Relaxed surfaces of FeBeSi2 (Fm-3m)

Miller indices refer to the conventional cell with roughly a = 5.4 Å. A slab's termination, or an adsorbate's site, needn't be the most stable one. Unless it was free, the lattice is the bulk crystal's, which may come from another functional.

A (311) slab (14 Be, 14 Fe and 28 Si atoms), relaxed in r2SCAN with the first 22 atoms held:
56
Lattice="6.7011 0 0 2.2337 7.4083 0 0 0 25.6878" pbc="T T F"
Si 6.701 2.02 10.782
Si 7.818 5.725 10.782
Fe 4.467 2.694 11.194
Fe 5.584 6.398 11.194
Si 2.234 3.367 11.607
Si 3.351 7.072 11.607
Be 5.584 0.337 12.019
Be 6.701 4.041 12.019
Si 3.351 1.01 12.431
Si 4.467 4.714 12.431
Fe 1.117 1.684 12.844
Fe 2.234 5.388 12.844
Si 5.584 2.357 13.256
Si 6.701 6.061 13.256
Be 3.351 3.031 13.669
Be 4.467 6.735 13.669
Si 0 0 14.081
Si 1.117 3.704 14.081
Fe 4.467 0.673 14.494
Fe 5.584 4.378 14.494
Si 2.234 1.347 14.906
Si 3.351 5.051 14.906
Be 4.63 2.696 7.257
Be 2.437 3.322 7.302
Si 3.758 6.964 7.613
Si 5.225 0.488 7.665
Si 6.43 4.159 7.657
Fe 3.083 1.215 7.922
Fe 4.128 4.727 7.935
Si 0.906 1.889 8.369
Si 1.931 5.35 8.355
Be 5.698 6.372 8.556
Fe 6.659 0.033 9.425
Si 3.248 3.06 9.362
Be 2.187 0.415 9.705
Fe 7.663 3.744 9.732
Be 3.822 5.897 9.708
Si 4.413 0.779 9.911
Si 5.42 4.335 9.902
Si 4.521 2.588 15.777
Si 5.749 6.441 15.786
Be 6.748 2.952 15.982
Be 7.347 4.879 15.98
Fe 3.506 7.031 15.956
Si 5.687 0.307 16.325
Fe 2.276 3.334 16.263
Be 5.47 4.404 17.131
Si 1.328 1.478 17.319
Si 2.536 5.426 17.333
Fe 5.852 2.153 17.765
Fe 7.041 6.048 17.753
Si 3.71 2.879 18.022
Si 4.739 6.617 18.031
Si 7.41 3.812 18.075
Be 6.498 0.045 18.386
Be 4.305 0.671 18.431

A (311) slab (7 Be, 7 Fe and 14 Si atoms), relaxed in r2SCAN with the first 10 atoms held:
28
Lattice="3.8689 0 0 -1.9344 6.4158 0 0 0 25.2754" pbc="T T F"
Si 0 5.833 10.782
Fe 0 3.5 11.194
Si 0 1.167 11.607
Be 1.934 5.249 12.019
Si 1.934 2.916 12.431
Fe 1.934 0.583 12.844
Si 0 4.666 13.256
Be 0 2.333 13.669
Si 0 0 14.081
Fe 1.934 4.083 14.494
Si 0.006 6.281 6.94
Be 0.002 3.382 7.212
Be 0.006 1.053 7.504
Si 1.938 4.809 7.55
Fe 1.936 2.566 7.869
Be 1.934 0.818 9.023
Si 0 2.25 9.327
Fe 1.934 6.198 9.538
Si 1.934 3.85 9.871
Si 1.935 1.805 14.881
Si 0 3.951 15.918
Fe 0.001 1.48 16.191
Be 1.935 5.335 16.217
Be 1.935 0.202 16.353
Fe 0.001 5.308 17.915
Si 1.935 6.384 18.081
Si 1.935 1.52 18.217
Si 0.001 2.979 18.179

A (331) slab (18 Be, 18 Fe and 36 Si atoms), relaxed in r2SCAN with the first 26 atoms held:
72
Lattice="7.7377 0 0 1.9344 8.432 0 0 0 25.437" pbc="T T F"
Be 3.869 3.55 10.836
Be 7.738 3.55 10.836
Si 1.934 2.219 11.149
Si 5.803 2.219 11.149
Fe 3.869 0.888 11.463
Fe 7.738 0.888 11.463
Si 3.869 7.988 11.777
Si 7.738 7.988 11.777
Be 1.934 6.657 12.091
Be 5.803 6.657 12.091
Si 3.869 5.325 12.405
Si 7.738 5.325 12.405
Fe 1.934 3.994 12.719
Fe 5.803 3.994 12.719
Si 3.869 2.663 13.032
Si 7.738 2.663 13.032
Be 1.934 1.331 13.346
Be 5.803 1.331 13.346
Si 0 0 13.66
Si 3.869 0 13.66
Fe 3.869 7.101 13.974
Fe 7.738 7.101 13.974
Si 1.934 5.769 14.288
Si 5.803 5.769 14.288
Be 3.869 4.438 14.601
Be 7.738 4.438 14.601
Si 0.608 1.965 7.253
Si 4.687 1.816 7.373
Si 2.693 7.791 7.499
Si 6.551 7.712 7.565
Be 2.536 2.934 7.681
Fe 2.718 0.53 7.83
Fe 6.634 0.513 7.921
Be 4.441 6.443 7.99
Be 8.367 6.473 8.025
Si 6.417 5.192 8.126
Si 2.585 5.175 8.179
Fe 8.306 4.132 8.546
Fe 4.458 3.963 8.659
Si 6.502 2.689 8.808
Be 0.933 1.211 9.33
Si 3.455 1.867 9.44
Be 5.311 0.252 9.647
Si 5.192 7.671 9.77
Si 9.373 7.666 9.856
Fe 7.333 6.319 10.203
Fe 3.49 6.126 10.274
Si 1.557 5.045 10.388
Si 5.514 5.024 10.459
Si 6.18 2.943 15.049
Si 2.223 2.965 14.978
Fe 0.405 1.669 15.234
Fe 4.248 1.862 15.163
Si 6.103 0.322 15.581
Si 2.546 0.317 15.667
Be 2.427 7.737 15.79
Si 4.283 6.122 15.997
Be 6.805 6.777 16.107
Si 1.235 5.299 16.629
Fe 3.279 4.025 16.778
Fe 7.169 3.857 16.891
Si 1.321 2.796 17.311
Si 5.153 2.813 17.258
Be 3.296 1.545 17.447
Be 7.108 1.515 17.412
Fe 8.841 7.475 17.516
Fe 5.019 7.458 17.607
Be 5.202 5.054 17.756
Si 5.044 0.197 17.938
Si 1.187 0.276 17.872
Si 3.051 6.172 18.064
Si 7.13 6.023 18.184

A (111) slab (10 Be, 10 Fe and 20 Si atoms), relaxed in r2SCAN with the first 18 atoms held:
40
Lattice="3.8689 0 0 0 6.7011 0 0 0 29.9346" pbc="T T F"
Si 1.934 1.117 11.808
Si 0 4.467 11.808
Be 0 0 12.598
Be 1.934 3.351 12.598
Si 0 2.234 13.388
Si 1.934 5.584 13.388
Fe 1.934 1.117 14.178
Fe 0 4.467 14.178
Si 0 0 14.967
Si 1.934 3.351 14.967
Be 0 2.234 15.757
Be 1.934 5.584 15.757
Si 1.934 1.117 16.547
Si 0 4.467 16.547
Fe 0 0 17.336
Fe 1.934 3.351 17.336
Si 0 2.234 18.126
Si 1.934 5.584 18.126
Si 0 3.217 7.565
Si 0 5.609 7.62
Be 1.934 2.078 7.792
Fe 1.934 4.372 8.252
Fe 0 1.076 8.398
Si 1.934 6.634 8.723
Be 0 4.229 9.64
Si 1.934 3.026 10.096
Si 0 0.048 10.343
Fe 1.934 5.544 10.984
Fe 0 2.248 11.141
Be 0 4.55 18.907
Be 1.934 3.32 19.498
Si 0 1.35 20.451
Si 1.934 5.323 20.51
Fe 0 3.77 20.947
Fe 1.934 0.465 21.766
Si 1.934 2.731 21.791
Si 0 5.987 22.143
Be 0 1.759 22.729
Be 1.934 5.302 23.21
Si 0 3.927 23.47
